Relaxed structures from a DFT study of Ta(NtBu)(NEt2)3 adsorbed on hydroxylated monoclinic HfO2(-111), with 2.3 terminal OH, 2.3 bridging OH and 2.3 H2O per nm²

They can include metastable forms and reference structures, such as a clean host or a free molecule. Learned potentials proposed many of the starting structures, and made any amorphous part.

A slab (C16H71Hf48N4O112Ta), relaxed in r2SCAN+rVV10 with the first 72 atoms held:
252
Lattice="14.5298 0 0 -5.9445 12.018 0 0 0 35" pbc="T T F"
H 2.18 3.369 5
H 9.445 3.369 5
H -0.793 9.378 5
H 6.472 9.378 5
O 3.929 0.6 5.249
O 11.194 0.6 5.249
H 3.527 1.527 5.204
H 10.792 1.527 5.204
H 0.205 6.006 5.15
H 7.47 6.006 5.15
O 0.957 6.609 5.249
O 8.222 6.609 5.249
H 0.555 7.536 5.204
H 7.819 7.536 5.204
H -2.767 12.015 5.15
H 4.498 12.015 5.15
O 2.861 2.971 5.549
O 10.126 2.971 5.549
O -0.111 8.98 5.549
O 7.154 8.98 5.549
H 4.6 4.389 5.776
H 11.865 4.389 5.776
H 1.628 10.398 5.776
H 8.893 10.398 5.776
O -1.87 4.726 6.223
O 5.395 4.726 6.223
O -4.842 10.735 6.223
O 2.423 10.735 6.223
O 6.437 1.038 6.784
O 13.701 1.038 6.784
O 3.464 7.047 6.784
O 10.729 7.047 6.784
O 0.894 4.283 6.934
O 8.159 4.283 6.934
O -2.079 10.292 6.934
O 5.186 10.292 6.934
Hf -0.883 3.156 7.337
Hf 6.381 3.156 7.337
Hf -3.856 9.165 7.337
Hf 3.409 9.165 7.337
Hf 4.547 0.285 7.419
Hf 11.812 0.285 7.419
Hf 1.575 6.294 7.419
Hf 8.84 6.294 7.419
O 4.473 2.422 7.485
O 11.738 2.422 7.485
O 1.501 8.431 7.485
O 8.766 8.431 7.485
O 2.497 0.797 7.561
O 9.762 0.797 7.561
Hf 2.481 2.946 7.597
Hf 9.746 2.946 7.597
O -0.475 6.806 7.561
O 6.79 6.806 7.561
Hf -0.491 8.954 7.597
Hf 6.773 8.954 7.597
Hf 0.632 0.088 7.899
Hf 7.897 0.088 7.899
Hf -2.34 6.097 7.899
Hf 4.925 6.097 7.899
O 3.103 4.87 8.197
O 10.367 4.87 8.197
O 0.13 10.88 8.197
O 7.395 10.88 8.197
O 0.626 2.219 8.479
O 7.891 2.219 8.479
O -2.346 8.228 8.479
O 4.919 8.228 8.479
O -1.35 4.4 8.805
O 5.915 4.4 8.805
O -4.323 10.409 8.805
O 2.942 10.409 8.805
O 4.667 0.562 9.457
O 11.93 0.565 9.46
O 1.694 6.574 9.462
O 8.96 6.574 9.46
O 2.815 2.797 9.841
O 10.083 2.798 9.838
O -0.154 8.805 9.841
O 7.11 8.807 9.84
O 0.323 0.147 10.021
O 7.59 0.147 10.023
O -2.647 6.157 10.023
O 4.619 6.158 10.022
Hf 2.745 4.971 10.369
Hf 10.013 4.964 10.36
Hf -0.224 10.97 10.359
Hf 7.04 10.975 10.36
Hf 0.931 2.11 10.617
Hf 8.197 2.111 10.617
O 0.865 4.237 10.611
O 8.13 4.238 10.6
Hf -2.039 8.12 10.618
Hf 5.224 8.12 10.618
O -2.109 10.245 10.602
O 5.159 10.247 10.608
O -1.068 2.58 10.809
O 6.201 2.577 10.818
Hf -1.134 4.707 10.81
Hf 6.135 4.711 10.808
O -4.038 8.586 10.818
O 3.227 8.591 10.811
Hf -4.106 10.716 10.809
Hf 3.16 10.717 10.809
Hf 4.317 1.844 11.032
Hf 11.582 1.85 11.04
Hf 1.35 7.852 11.049
Hf 8.608 7.855 11.04
O 2.44 0.658 11.393
O 9.707 0.663 11.396
O -0.531 6.669 11.4
O 6.732 6.672 11.4
O 4.251 4.02 11.566
O 11.509 4.021 11.575
O 1.274 10.027 11.575
O 8.537 10.029 11.575
O 5.373 0.234 11.938
O 12.642 0.244 11.943
O 9.664 6.243 11.944
O 2.41 6.256 11.951
O 1.106 2.389 12.629
O 8.401 2.415 12.628
O -1.846 8.418 12.631
O 5.4 8.405 12.633
O -0.828 4.592 12.943
O 6.438 4.597 12.94
O -3.802 10.603 12.943
O 3.469 10.609 12.941
O 3.957 1.932 13.176
O 11.223 1.942 13.194
O 0.986 7.947 13.204
O 8.252 7.947 13.189
Hf 2.134 0.719 13.526
Hf 9.403 0.72 13.524
Hf -0.832 6.727 13.526
Hf 6.425 6.729 13.536
Hf 4.565 3.855 13.779
Hf 11.841 3.862 13.808
Hf 1.601 9.876 13.793
Hf 8.862 9.87 13.799
O 7.538 0.009 13.855
O 2.569 4.383 13.853
O 9.849 4.392 13.922
O -2.697 6.016 13.866
O 4.569 5.997 13.913
O -0.394 10.402 13.91
O 6.869 10.405 13.896
O -5.669 12.015 13.888
Hf 5.486 0.521 13.97
Hf 12.751 0.52 13.976
Hf 2.527 6.53 14.015
Hf 9.781 6.528 13.976
Hf 0.68 3.663 14.094
Hf 7.938 3.667 14.094
Hf -2.299 9.677 14.096
Hf 4.966 9.669 14.102
O -1.107 2.527 14.487
O 6.166 2.531 14.467
O -4.079 8.544 14.487
O 3.182 8.556 14.485
O 0.615 5.778 14.649
O 7.895 5.782 14.64
O -2.345 11.792 14.636
O 4.92 11.795 14.641
O 1.687 2.105 15.194
O 8.932 2.095 15.205
O -1.298 8.111 15.207
O 6.015 8.124 15.174
H 9.732 2.439 15.639
H 2.506 2.464 15.591
H -0.493 8.472 15.621
H 6.817 8.506 15.58
O 4.092 3.654 15.798
O 1.194 9.838 15.844
O 8.415 9.771 15.847
O 11.446 3.823 15.861
H 3.498 5.186 16.133
O 3.014 6.06 16.118
O 6.095 0.212 16.16
O 13.347 0.175 16.172
H 10.789 5.284 16.207
O 10.392 6.212 16.165
H 0.552 11.305 16.197
H 7.778 11.258 16.206
H 6.846 0.816 16.252
H 14.117 0.754 16.261
H 4.793 3.259 16.326
H 11.149 6.809 16.25
H 1.917 9.453 16.349
H 12.134 3.415 16.394
H 9.1 9.363 16.386
H 5.873 5.258 16.906
H 2.391 6.027 16.941
H 5.147 10.385 16.909
H 5.248 6.832 17.246
H 7.668 6.947 17.228
H 0.078 6.88 17.288
H 3.728 8.352 17.302
H 0.352 4.622 17.618
H 2.647 3.577 17.746
C 5.795 6.005 17.709
H 6.536 3.338 17.849
H 1.273 8.042 17.837
H 6.002 9.185 17.901
H 3.003 9.825 17.935
C 5.148 9.863 17.873
C 7.19 6.482 18.092
C 0.716 7.151 18.143
C 3.835 9.12 18.085
H 4.938 2.721 18.325
H 7.837 5.66 18.403
N 1.676 6.058 18.367
C 1 4.767 18.5
C 1.979 3.611 18.608
H 5.295 10.64 18.625
H 1.441 2.663 18.664
C 5.878 3.13 18.699
N 5.001 5.477 18.824
H 7.141 7.206 18.91
H -0.789 8.363 19.103
H 6.363 2.357 19.298
C -0.152 7.51 19.344
H 0.336 4.763 19.376
Ta 3.417 6.528 19.419
N 3.687 8.487 19.398
H 2.588 3.699 19.512
C 5.634 4.375 19.546
H -0.8 6.684 19.64
H 2.823 11.197 19.664
H 6.587 4.706 19.98
H 0.472 7.776 20.201
H 4.986 4.116 20.385
H 1.676 10.055 20.377
C 3.738 9.411 20.53
C 2.669 10.496 20.487
H 4.729 9.877 20.594
N 3.168 6.099 21.118
H 3.616 8.81 21.431
H 2.688 11.073 21.413
H 1.472 4.155 21.85
H 3.132 3.564 22.03
C 2.379 4.232 22.453
C 2.889 5.678 22.46
H 0.898 6.533 22.472
H 4.947 5.129 22.861
C 1.815 6.594 23.061
H 2.156 7.631 23.058
C 4.175 5.771 23.29
H 4.548 6.796 23.293
H 2.153 3.896 23.468
H 1.589 6.306 24.09
H 3.996 5.46 24.322

A slab (C16H71Hf48N4O112Ta), relaxed in r2SCAN+rVV10 with the first 72 atoms held:
252
Lattice="14.5298 0 0 -5.9445 12.018 0 0 0 35" pbc="T T F"
H 2.18 3.369 5
H 9.445 3.369 5
H -0.793 9.378 5
H 6.472 9.378 5
O 3.929 0.6 5.249
O 11.194 0.6 5.249
H 3.527 1.527 5.204
H 10.792 1.527 5.204
H 0.205 6.006 5.15
H 7.47 6.006 5.15
O 0.957 6.609 5.249
O 8.222 6.609 5.249
H 0.555 7.536 5.204
H 7.819 7.536 5.204
H -2.767 12.015 5.15
H 4.498 12.015 5.15
O 2.861 2.971 5.549
O 10.126 2.971 5.549
O -0.111 8.98 5.549
O 7.154 8.98 5.549
H 4.6 4.389 5.776
H 11.865 4.389 5.776
H 1.628 10.398 5.776
H 8.893 10.398 5.776
O -1.87 4.726 6.223
O 5.395 4.726 6.223
O -4.842 10.735 6.223
O 2.423 10.735 6.223
O 6.437 1.038 6.784
O 13.701 1.038 6.784
O 3.464 7.047 6.784
O 10.729 7.047 6.784
O 0.894 4.283 6.934
O 8.159 4.283 6.934
O -2.079 10.292 6.934
O 5.186 10.292 6.934
Hf -0.883 3.156 7.337
Hf 6.381 3.156 7.337
Hf -3.856 9.165 7.337
Hf 3.409 9.165 7.337
Hf 4.547 0.285 7.419
Hf 11.812 0.285 7.419
Hf 1.575 6.294 7.419
Hf 8.84 6.294 7.419
O 4.473 2.422 7.485
O 11.738 2.422 7.485
O 1.501 8.431 7.485
O 8.766 8.431 7.485
O 2.497 0.797 7.561
O 9.762 0.797 7.561
Hf 2.481 2.946 7.597
Hf 9.746 2.946 7.597
O -0.475 6.806 7.561
O 6.79 6.806 7.561
Hf -0.491 8.954 7.597
Hf 6.773 8.954 7.597
Hf 0.632 0.088 7.899
Hf 7.897 0.088 7.899
Hf -2.34 6.097 7.899
Hf 4.925 6.097 7.899
O 3.103 4.87 8.197
O 10.367 4.87 8.197
O 0.13 10.88 8.197
O 7.395 10.88 8.197
O 0.626 2.219 8.479
O 7.891 2.219 8.479
O -2.346 8.228 8.479
O 4.919 8.228 8.479
O -1.35 4.4 8.805
O 5.915 4.4 8.805
O -4.323 10.409 8.805
O 2.942 10.409 8.805
O 4.667 0.565 9.46
O 11.93 0.563 9.456
O 1.695 6.574 9.459
O 8.96 6.573 9.459
O 2.818 2.797 9.841
O 10.082 2.798 9.839
O -0.155 8.806 9.839
O 7.109 8.804 9.838
O 0.325 0.149 10.023
O 7.588 0.148 10.021
O -2.647 6.157 10.022
O 4.617 6.157 10.022
Hf 2.748 4.964 10.36
Hf 10.012 4.965 10.36
Hf -0.225 10.974 10.36
Hf 7.04 10.973 10.357
Hf 0.932 2.113 10.624
Hf 8.195 2.11 10.615
O 0.865 4.238 10.601
O 8.129 4.238 10.605
Hf -2.041 8.12 10.618
Hf 5.224 8.12 10.619
O -2.108 10.246 10.602
O 5.157 10.245 10.604
O -1.066 2.579 10.816
O 6.198 2.578 10.815
Hf -1.131 4.707 10.811
Hf 6.13 4.707 10.81
O -4.038 8.587 10.814
O 3.226 8.587 10.814
Hf -4.105 10.718 10.809
Hf 3.159 10.716 10.809
Hf 4.316 1.847 11.041
Hf 11.582 1.847 11.034
Hf 1.345 7.859 11.039
Hf 8.61 7.856 11.037
O 2.441 0.662 11.397
O 9.704 0.659 11.393
O -0.531 6.67 11.397
O 6.734 6.669 11.396
O 4.244 4.02 11.576
O 11.513 4.021 11.572
O 1.274 10.032 11.572
O 8.539 10.027 11.568
O 5.371 0.234 11.945
O 12.637 0.239 11.932
O 2.403 6.248 11.941
O 9.671 6.25 11.941
O 1.126 2.415 12.638
O 8.385 2.404 12.627
O -1.847 8.415 12.633
O 5.412 8.412 12.633
O -0.821 4.593 12.949
O 6.437 4.591 12.943
O -3.793 10.595 12.941
O 3.467 10.599 12.944
O 3.963 1.938 13.192
O 11.216 1.937 13.178
O 8.253 7.946 13.186
O 0.989 7.956 13.187
Hf 2.138 0.717 13.525
Hf 9.402 0.719 13.521
Hf -0.833 6.727 13.523
Hf 6.432 6.725 13.524
Hf 4.571 3.858 13.808
Hf 11.836 3.854 13.793
Hf 1.604 9.871 13.806
Hf 8.863 9.869 13.793
O -5.669 12.015 13.847
O 7.539 0.004 13.867
O 2.58 4.39 13.918
O 9.842 4.392 13.893
O -2.693 6.005 13.881
O 4.571 6.007 13.874
O -0.39 10.397 13.922
O 6.868 10.399 13.895
Hf 5.489 0.517 13.979
Hf 12.756 0.522 13.963
Hf 2.519 6.531 13.971
Hf 9.783 6.526 13.975
Hf 0.676 3.664 14.124
Hf 7.941 3.664 14.094
Hf -2.299 9.671 14.103
Hf 4.97 9.673 14.105
O -1.111 2.518 14.456
O 6.161 2.531 14.489
O -4.078 8.537 14.488
O 3.189 8.538 14.486
O 0.64 5.798 14.617
O 7.897 5.781 14.636
O -2.343 11.787 14.641
O 4.919 11.794 14.63
O 1.705 2.076 15.18
O 8.952 2.103 15.193
O -1.295 8.099 15.205
O 5.978 8.094 15.192
H 2.504 2.427 15.614
H 9.764 2.47 15.597
H -0.495 8.446 15.637
H 6.779 8.446 15.62
O 11.38 3.725 15.832
O 8.423 9.792 15.828
O 4.147 3.784 15.857
O 1.215 9.827 15.861
O 13.328 0.192 16.127
O 6.094 0.192 16.169
H 10.745 5.231 16.203
H 3.496 5.266 16.209
O 3.116 6.198 16.167
O 10.378 6.167 16.168
H 0.549 11.283 16.211
H 7.835 11.314 16.191
H 6.848 0.79 16.271
H 11.151 6.738 16.279
H 3.884 6.782 16.253
H 13.985 0.859 16.378
H 12.036 3.278 16.378
H 4.835 3.383 16.396
H 1.904 9.416 16.391
H 9.099 9.378 16.372
H -0.548 3.999 16.549
H 10.763 0.729 16.99
H 1.107 3.678 17.14
H 4.433 10.538 17.145
H 0.432 5.317 17.215
H 6.167 10.171 17.189
H -4.477 11.25 17.241
C 0.195 4.257 17.312
H 1.304 0.939 17.598
H 3.628 0.255 17.84
C 5.242 10.14 17.766
H 8.666 1.71 17.941
C 10.72 1.086 18.027
H 11.05 2.126 18.021
H 5.012 9.098 18.001
C -4.437 11.987 18.058
H 12.121 4.535 18.235
H -4.522 9.166 18.288
H 8.847 0.028 18.432
H 8.236 9.143 18.385
C 9.281 1.027 18.529
C -3.024 12.004 18.629
C -0.372 3.925 18.7
N -0.713 2.529 18.787
N 11.667 0.344 18.856
H -1.397 5.84 18.88
C -1.625 4.773 18.957
C 9.154 9.214 18.971
H -2.722 11.029 19.017
N -5.501 11.733 19.03
C 5.388 10.954 19.051
H 3.007 0.715 19.439
Ta 13.447 0.922 19.505
H 9.219 1.324 19.579
H 1.596 3.681 19.578
H 9.219 8.341 19.623
H 4.465 10.867 19.642
C 0.696 4.277 19.744
H 0.968 5.334 19.679
H 6.173 10.495 19.669
C 9.177 10.496 19.795
H -2.011 4.568 19.958
H -4.424 10.527 20.384
H 8.37 10.457 20.537
H 0.323 4.072 20.749
H 1.294 1.798 20.987
H 11.001 2.611 21.262
H 11.328 0.161 21.522
N 13.245 0.998 21.507
H 1.366 0.316 21.944
C 1.12 1.378 21.981
C 11.922 0.856 22.118
C 11.157 2.17 22.249
C -0.317 1.586 22.426
H -0.502 2.662 22.563
H 1.807 1.871 22.672
H 10.18 2.005 22.71
H 11.698 2.892 22.863
H 12.042 0.399 23.111
H -0.454 1.126 23.416

A slab (C16H71Hf48N4O112Ta), relaxed in r2SCAN+rVV10 with the first 72 atoms held:
252
Lattice="14.5298 0 0 -5.9445 12.018 0 0 0 35" pbc="T T F"
H 2.18 3.369 5
H 9.445 3.369 5
H -0.793 9.378 5
H 6.472 9.378 5
O 3.929 0.6 5.249
O 11.194 0.6 5.249
H 3.527 1.527 5.204
H 10.792 1.527 5.204
H 0.205 6.006 5.15
H 7.47 6.006 5.15
O 0.957 6.609 5.249
O 8.222 6.609 5.249
H 0.555 7.536 5.204
H 7.819 7.536 5.204
H -2.767 12.015 5.15
H 4.498 12.015 5.15
O 2.861 2.971 5.549
O 10.126 2.971 5.549
O -0.111 8.98 5.549
O 7.154 8.98 5.549
H 4.6 4.389 5.776
H 11.865 4.389 5.776
H 1.628 10.398 5.776
H 8.893 10.398 5.776
O -1.87 4.726 6.223
O 5.395 4.726 6.223
O -4.842 10.735 6.223
O 2.423 10.735 6.223
O 6.437 1.038 6.784
O 13.701 1.038 6.784
O 3.464 7.047 6.784
O 10.729 7.047 6.784
O 0.894 4.283 6.934
O 8.159 4.283 6.934
O -2.079 10.292 6.934
O 5.186 10.292 6.934
Hf -0.883 3.156 7.337
Hf 6.381 3.156 7.337
Hf -3.856 9.165 7.337
Hf 3.409 9.165 7.337
Hf 4.547 0.285 7.419
Hf 11.812 0.285 7.419
Hf 1.575 6.294 7.419
Hf 8.84 6.294 7.419
O 4.473 2.422 7.485
O 11.738 2.422 7.485
O 1.501 8.431 7.485
O 8.766 8.431 7.485
O 2.497 0.797 7.561
O 9.762 0.797 7.561
Hf 2.481 2.946 7.597
Hf 9.746 2.946 7.597
O -0.475 6.806 7.561
O 6.79 6.806 7.561
Hf -0.491 8.954 7.597
Hf 6.773 8.954 7.597
Hf 0.632 0.088 7.899
Hf 7.897 0.088 7.899
Hf -2.34 6.097 7.899
Hf 4.925 6.097 7.899
O 3.103 4.87 8.197
O 10.367 4.87 8.197
O 0.13 10.88 8.197
O 7.395 10.88 8.197
O 0.626 2.219 8.479
O 7.891 2.219 8.479
O -2.346 8.228 8.479
O 4.919 8.228 8.479
O -1.35 4.4 8.805
O 5.915 4.4 8.805
O -4.323 10.409 8.805
O 2.942 10.409 8.805
O 4.67 0.567 9.464
O 11.931 0.565 9.459
O 1.697 6.574 9.457
O 8.959 6.574 9.459
O 2.82 2.796 9.842
O 10.082 2.798 9.839
O -0.154 8.809 9.841
O 7.11 8.806 9.837
O 0.325 0.148 10.022
O 7.59 0.149 10.023
O -2.648 6.158 10.021
O 4.619 6.157 10.023
Hf 2.748 4.963 10.36
Hf 10.012 4.966 10.36
Hf -0.226 10.979 10.37
Hf 7.04 10.973 10.358
Hf 0.934 2.112 10.616
Hf 8.197 2.111 10.619
O 0.864 4.238 10.599
O 8.13 4.238 10.604
Hf -2.04 8.121 10.615
Hf 5.225 8.12 10.617
O -2.108 10.248 10.604
O 5.157 10.247 10.601
O -1.066 2.578 10.816
O 6.2 2.58 10.816
Hf -1.133 4.708 10.807
Hf 6.133 4.708 10.809
O -4.04 8.587 10.811
O 3.229 8.587 10.819
Hf -4.107 10.716 10.808
Hf 3.161 10.719 10.81
Hf 4.322 1.844 11.05
Hf 11.582 1.849 11.038
Hf 1.346 7.856 11.036
Hf 8.609 7.857 11.039
O 2.442 0.66 11.396
O 9.705 0.663 11.399
O -0.53 6.669 11.392
O 6.735 6.671 11.398
O 4.248 4.02 11.574
O 11.511 4.023 11.571
O 1.277 10.03 11.574
O 8.535 10.027 11.572
O 12.638 0.237 11.939
O 2.398 6.244 11.939
O 9.666 6.25 11.942
O 5.377 0.242 11.959
O 1.126 2.411 12.628
O 8.384 2.406 12.633
O -1.85 8.412 12.625
O 5.431 8.423 12.628
O -0.826 4.593 12.94
O 6.443 4.597 12.945
O -3.803 10.595 12.935
O 3.469 10.606 12.943
O 3.956 1.941 13.202
O 11.229 1.945 13.185
O 0.988 7.945 13.185
O 8.254 7.949 13.193
Hf 2.14 0.717 13.518
Hf 9.401 0.725 13.532
Hf -0.834 6.728 13.52
Hf 6.432 6.729 13.527
Hf 4.577 3.864 13.793
Hf 11.839 3.863 13.799
Hf 1.604 9.865 13.797
Hf 8.869 9.87 13.802
O 0.278 0.003 13.859
O 2.58 4.391 13.907
O 9.846 4.398 13.904
O -2.696 6.013 13.867
O 4.567 6.02 13.852
O -0.391 10.393 13.896
O 6.879 10.402 13.917
O 1.601 12.012 13.896
Hf 5.502 0.521 14.017
Hf 12.759 0.523 13.967
Hf 2.516 6.531 13.974
Hf 9.781 6.53 13.975
Hf 0.677 3.667 14.094
Hf 7.945 3.664 14.105
Hf -2.294 9.678 14.092
Hf 4.971 9.678 14.092
O -1.104 2.534 14.484
O 6.156 2.531 14.474
O -4.074 8.54 14.486
O 3.199 8.54 14.472
O 0.625 5.782 14.635
O 7.895 5.783 14.642
O -2.362 11.784 14.623
O 4.934 11.801 14.625
O 1.669 2.095 15.204
O 8.979 2.115 15.182
O -1.291 8.103 15.188
O 5.971 8.11 15.203
H 2.469 2.438 15.636
H 9.774 2.476 15.613
H -0.476 8.455 15.595
H 6.774 8.456 15.63
O 4.181 3.855 15.841
O 1.139 9.709 15.828
O 11.422 3.8 15.851
O 8.468 9.816 15.856
O 3.09 6.177 16.15
H 0.414 11.084 16.147
O -0.034 11.991 16.148
O 13.379 0.198 16.158
H -0.388 0.791 16.234
H 3.516 5.252 16.168
H 10.783 5.277 16.203
O 10.398 6.208 16.165
H 11.165 6.796 16.229
H 7.825 11.287 16.198
H 3.823 6.793 16.291
H 12.108 3.393 16.387
H 4.88 3.503 16.398
H 1.841 9.445 16.433
H 9.158 9.399 16.379
H 2.718 11.887 16.844
H 6.679 2.577 16.889
H 4.063 10.763 16.892
H 6.162 0.39 17.005
H 10.908 0.968 17.091
H 4.225 8.678 17.359
H -1.563 9.529 17.396
H 0.665 7.793 17.454
C 3.486 11.475 17.502
H 4.32 1.688 17.629
H -1 7.375 17.842
C 10.358 0.579 17.949
C 6.792 2.978 17.901
H 6.442 4.015 17.923
H 7.859 2.975 18.133
H -1.675 11.12 18.124
H 2.835 7.987 18.209
C 0 7.49 18.263
C 3.81 8.457 18.346
H 9.778 1.389 18.397
C -1.582 10.06 18.359
C 4.522 2.126 18.61
H 4.12 3.142 18.624
H 0.326 6.512 18.62
H -3.71 9.852 18.633
N 2.846 10.756 18.605
H 11.092 0.231 18.679
N 6.499 0.755 18.842
H 4.474 7.73 18.821
C 6.027 2.119 18.918
N -0.313 9.876 19.054
C -2.79 9.599 19.165
C 3.695 9.719 19.193
H -2.791 8.519 19.329
H 3.992 1.532 19.358
C 0.013 8.492 19.41
H 4.699 10.128 19.38
Ta 1.106 11.181 19.486
H 1.012 8.491 19.876
H -2.816 10.092 20.14
H -0.669 8.144 20.199
H 3.296 9.454 20.18
C 6.249 2.682 20.326
H 5.858 3.7 20.403
H 8.945 1.102 20.584
H 7.314 2.706 20.564
H 5.743 2.056 21.064
H 3.955 11.76 21.176
C 9.252 0.564 21.484
N 1.255 11.187 21.489
H -0.167 9.681 21.786
H -1.437 11.815 21.776
H 9.838 1.254 22.094
C 8.053 0.06 22.266
C 0.229 10.55 22.316
H 7.48 0.922 22.638
C -0.934 11.468 22.682
H 5.346 0.325 23.241
H 0.702 10.169 23.233
H 2.461 11.536 23.156
H -1.664 10.938 23.298
